Relaxed crystal structures

ZnMnGe2O6 (C2/c), relaxed in r2SCAN+U+rVV10:
{"group": "C2/c", "cell": {"a": 9.792, "b": 9.212, "c": 5.188, "beta": 101.73}, "sites": [["Zn", "4e", 0, 0.2701, 0.25], ["Mn", "4e", 0, 0.9069, 0.25], ["Ge", "8f", 0.1978, 0.4078, 0.7758], ["O", "8f", 0.1149, 0.2616, 0.6072], ["O", "8f", 0.1207, 0.0941, 0.1443], ["O", "8f", 0.1412, 0.433, 1.082]]}

ZnMn2O4 (I41/amd), relaxed in r2SCAN+U+rVV10:
{"group": "I4_1/amd", "origin": 2, "cell": {"a": 5.708, "c": 9.214}, "sites": [["Zn", "4a", 0, 0.75, 0.125], ["Mn", "8d", 0, 0, 0.5], ["O", "16h", 0, 0.4768, 0.2549]]}

Mn2GeO5 (Pmmn), relaxed in r2SCAN+U+rVV10:
{"group": "Pmmn", "origin": 2, "cell": {"a": 13.404, "b": 2.908, "c": 4.878}, "sites": [["Mn", "4f", 0.4053, 0.75, 0.4351], ["Ge", "2a", 0.25, 0.25, -0.0165], ["O", "2b", 0.25, 0.75, 0.7783], ["O", "4f", 0.3516, 0.25, 0.2086], ["O", "4f", 0.4381, 0.25, 0.6643]]}

Mn2GeO5 (C2/c), relaxed in r2SCAN+U+rVV10:
{"group": "C2/c", "cell": {"a": 10.223, "b": 4.853, "c": 6.834, "beta": 109.65}, "sites": [["Mn", "8f", 0.8647, 0.0023, 0.2583], ["Ge", "4b", 0, 0.5, 0], ["O", "4e", 0, 0.3128, 0.25], ["O", "8f", 0.0973, 0.8232, 0.47], ["O", "8f", 0.8314, 0.6647, 0.359]]}

Mn2GeO5 (Cc), relaxed in r2SCAN+U+rVV10:
{"group": "Cc", "cell": {"a": 9.766, "b": 5.167, "c": 6.81, "beta": 110.36}, "sites": [["Mn", "4a", 0.8706, 0.9959, 0.306], ["Mn", "4a", 0.006, 0.4871, 0.5223], ["Ge", "4a", 0.1409, 0.0039, 0.2483], ["O", "4a", 0.0162, 0.2911, 0.2702], ["O", "4a", 0.099, 0.8596, 0.476], ["O", "4a", 0.9095, 0.8566, 0.0754], ["O", "4a", 0.8188, 0.6382, 0.3705], ["O", "4a", 0.1821, 0.6782, 0.177]]}

Ga2GeO5 (Cc), relaxed in r2SCAN+U+rVV10:
{"group": "Cc", "cell": {"a": 9.717, "b": 4.967, "c": 6.844, "beta": 110.28}, "sites": [["Ga", "4a", 0.8706, 0.9978, 0.306], ["Ga", "4a", 0.011, 0.4962, 0.525], ["Ge", "4a", 0.1412, 0.0004, 0.2476], ["O", "4a", 0.0177, 0.2923, 0.2759], ["O", "4a", 0.1067, 0.8382, 0.4811], ["O", "4a", 0.9337, 0.8489, 0.0871], ["O", "4a", 0.82, 0.6485, 0.3725], ["O", "4a", 0.1965, 0.673, 0.1793]]}

Mn3O5 (C2/c), relaxed in r2SCAN+U+rVV10:
{"group": "C2/c", "cell": {"a": 9.844, "b": 5.006, "c": 7.066, "beta": 111.52}, "sites": [["Mn", "8f", 0.8719, -0.0063, 0.2811], ["Mn", "4b", 0, 0.5, 0], ["O", "4e", 0, 0.2934, 0.25], ["O", "8f", 0.083, 0.8383, 0.4468], ["O", "8f", 0.8129, 0.6572, 0.3456]]}

Mn2GeO5 (P-1), relaxed in r2SCAN+U+rVV10:
{"group": "P-1", "cell": {"a": 5.444, "b": 5.079, "c": 6.858, "alpha": 87.21, "beta": 106.86, "gamma": 64.99}, "sites": [["Mn", "2i", 0.7309, 0.1377, 0.2701], ["Mn", "1c", 0, 0.5, 0], ["Mn", "1g", 0, 0.5, 0.5], ["Ge", "2i", 0.2734, 0.8601, 0.2241], ["O", "2i", 1.0309, 0.2572, 0.2448], ["O", "2i", 0.1848, 0.7474, 0.4546], ["O", "2i", 0.8028, 0.9453, 0.045], ["O", "2i", 0.6263, 0.8297, 0.3489], ["O", "2i", 0.3498, 0.505, 0.15]]}

Mn2O3 (P21/c), relaxed in r2SCAN+U+rVV10:
{"group": "P2_1/c", "cell": {"a": 3.223, "b": 4.913, "c": 6.625, "beta": 97.83}, "sites": [["Mn", "4e", 0.708, 0.2674, 0.1056], ["O", "4e", 0.3181, 0.5444, 0.155], ["O", "2a", 0, 0, 0]]}

Mn2O3 (C2/c), relaxed in r2SCAN+U+rVV10:
{"group": "C2/c", "cell": {"a": 13.399, "b": 4.988, "c": 6.871, "beta": 115.64}, "sites": [["Mn", "8f", 0.0943, 0.0082, 0.4366], ["Mn", "8f", 0.1535, 0.5039, 0.3104], ["O", "8f", 0.0848, 0.8337, 0.1794], ["O", "8f", 0.1613, 0.6805, 0.5664], ["O", "4e", 0, 0.2849, 0.25], ["O", "4d", 0.25, 0.25, 0.5]]}

Mn2O3 (C2/c), relaxed in r2SCAN:
{"group": "I2/a", "cell": {"a": 6.975, "b": 4.997, "c": 5.861, "beta": 93.64}, "sites": [["Mn", "8f", 0.3426, 0.0044, 0.2962], ["O", "8f", 0.4053, 0.8392, 0.6765], ["O", "4e", 0.25, 0.2789, 0.5]]}
